Relaxed structures: Pmmn Cu3Sn(001) on P6/mmm LaCu2(10-11)

2 cells of Cu3Sn(001) on 2 of LaCu2(10-11), with [100] along [1-210]; the film is strained by +0.0% and −2.1% in the plane and +1.4% along its normal. The learned potential PET-MAD placed the film on the substrate, for up to three pairs of terminations. DFT then relaxed up to 6 Å on each side of the interface, with the rest of the substrate held and the rest of the film rigid, and the same atoms of each slab alone.

The interface (56 Cu, 10 La and 12 Sn atoms), relaxed in r2SCAN+rVV10:
78
Lattice="4.2833 0 0 0 10.6897 0 0 0 40.32" pbc="T T F"
Cu 2.134 2.304 7.218
Cu 4.276 7.649 7.218
La 4.278 0.132 7.34
La 2.136 5.477 7.34
Cu 4.276 3.255 7.837
Cu 2.134 8.599 7.837
Cu 0.002 5.208 9.423
Cu 2.143 10.553 9.423
La 2.142 2.937 10.056
La 0 8.282 10.056
Cu 0.002 0.725 10.356
Cu 2.143 6.07 10.356
Cu 0 2.439 12.179
Cu 2.142 7.784 12.179
La 2.142 0.196 12.624
La 0 5.541 12.624
Cu 2.142 3.297 13.069
Cu 0 8.642 13.069
Cu 2.146 5.143 14.715
Cu 0.005 10.474 14.782
La 0.006 2.858 15.328
La 2.147 8.248 15.287
Cu 0.005 6.067 15.637
Cu 2.148 0.685 15.691
Cu 2.152 2.302 17.583
Cu 0.01 7.619 17.578
La 2.151 5.261 17.7
La 0.012 0.074 17.924
Cu 2.153 8.468 18.381
Cu 0.011 3.253 18.788
Cu 0.016 8.438 19.979
Sn 2.158 1.575 20.111
Cu 0.017 5.34 20.285
Cu 2.159 4.154 20.507
Sn 2.159 6.921 20.481
Cu 2.158 9.668 20.506
Cu 0.018 0.221 21.148
Cu 0.019 2.87 21.193
Cu 0.021 6.948 22.312
Cu 2.163 0.284 22.64
Cu 2.163 2.856 22.647
Cu 2.164 5.577 22.722
Cu 2.164 8.27 22.703
Cu 0.021 1.567 23.366
Sn 0.022 4.328 23.467
Sn 0.022 9.525 23.471
Sn 2.164 1.574 25.033
Sn 2.165 6.925 25
Cu 2.165 4.263 25.211
Cu 2.164 9.579 25.227
Cu 0.023 0.227 25.929
Cu 0.022 2.926 25.927
Cu 0.023 5.572 25.929
Cu 0.022 8.271 25.927
Cu 2.165 0.254 27.419
Cu 2.164 2.9 27.419
Cu 2.165 5.598 27.419
Cu 2.164 8.245 27.419
Cu 0.023 1.577 28.119
Cu 0.023 6.922 28.119
Sn 0.023 4.25 28.338
Sn 0.023 9.595 28.338
Sn 2.166 1.575 29.812
Sn 2.166 6.92 29.812
Cu 2.163 4.249 30.091
Cu 2.163 9.593 30.091
Cu 0.023 0.198 30.724
Cu 0.022 2.952 30.722
Cu 0.023 5.543 30.724
Cu 0.022 8.297 30.722
Cu 2.166 0.264 32.238
Cu 2.166 2.885 32.236
Cu 2.166 5.609 32.238
Cu 2.166 8.23 32.236
Cu 0.024 1.574 32.802
Cu 0.024 6.919 32.802
Sn 0.023 4.248 33.203
Sn 0.023 9.593 33.203

The slab of P6/mmm LaCu2(10-11) alone (20 Cu and 10 La atoms), relaxed in r2SCAN+rVV10:
30
Lattice="4.2833 0 0 0 10.6897 0 0 0 24" pbc="T T F"
Cu 2.134 2.304 6.581
Cu 4.276 7.649 6.581
La 4.278 0.132 6.704
La 2.136 5.477 6.704
Cu 4.276 3.255 7.201
Cu 2.134 8.599 7.201
Cu 0.002 5.208 8.787
Cu 2.143 10.553 8.787
La 2.142 2.937 9.42
La 0 8.282 9.42
Cu 0.002 0.725 9.719
Cu 2.143 6.07 9.719
Cu 0 2.439 11.543
Cu 2.142 7.784 11.543
La 2.142 0.196 11.988
La 0 5.541 11.988
Cu 2.142 3.297 12.433
Cu 0 8.642 12.433
Cu 2.142 5.067 14.213
Cu 0.001 10.412 14.213
La 0 2.855 14.636
La 2.142 8.199 14.636
Cu 2.142 0.58 15.169
Cu 0.001 5.924 15.17
Cu 2.143 2.342 16.904
Cu 0.001 7.687 16.905
La 0.001 0.097 17.25
La 2.143 5.442 17.25
Cu 0.002 3.268 17.535
Cu 2.143 8.613 17.535

The strained slab of Pmmn Cu3Sn(001) alone (36 Cu and 12 Sn atoms), relaxed in r2SCAN+rVV10:
48
Lattice="4.2833 0 0 0 10.6897 0 0 0 26.88" pbc="T T F"
Sn 2.173 1.569 6.834
Sn 2.173 6.914 6.834
Cu 2.173 4.241 7.286
Cu 2.173 9.586 7.286
Cu 0.031 0.221 7.87
Cu 0.031 2.916 7.871
Cu 0.031 5.566 7.87
Cu 0.031 8.261 7.871
Cu 2.173 0.281 9.337
Cu 2.173 2.856 9.338
Cu 2.173 5.625 9.337
Cu 2.173 8.201 9.338
Cu 0.031 1.568 10.023
Cu 0.031 6.913 10.023
Sn 0.031 4.241 10.27
Sn 0.031 9.586 10.27
Sn 2.173 1.566 11.764
Sn 2.173 6.911 11.764
Cu 2.173 4.239 11.985
Cu 2.173 9.584 11.985
Cu 0.032 0.217 12.678
Cu 0.031 2.916 12.676
Cu 0.032 5.562 12.678
Cu 0.031 8.261 12.676
Cu 2.173 0.243 14.169
Cu 2.173 2.89 14.169
Cu 2.173 5.588 14.169
Cu 2.173 8.235 14.169
Cu 0.031 1.567 14.869
Cu 0.031 6.911 14.869
Sn 0.032 4.239 15.087
Sn 0.032 9.584 15.087
Sn 2.174 1.565 16.562
Sn 2.174 6.91 16.562
Cu 2.172 4.238 16.841
Cu 2.172 9.583 16.841
Cu 0.032 0.187 17.474
Cu 0.031 2.942 17.472
Cu 0.032 5.532 17.474
Cu 0.031 8.286 17.472
Cu 2.175 0.254 18.987
Cu 2.175 2.875 18.985
Cu 2.175 5.599 18.987
Cu 2.175 8.22 18.985
Cu 0.032 1.564 19.552
Cu 0.032 6.909 19.552
Sn 0.032 4.238 19.953
Sn 0.032 9.583 19.953
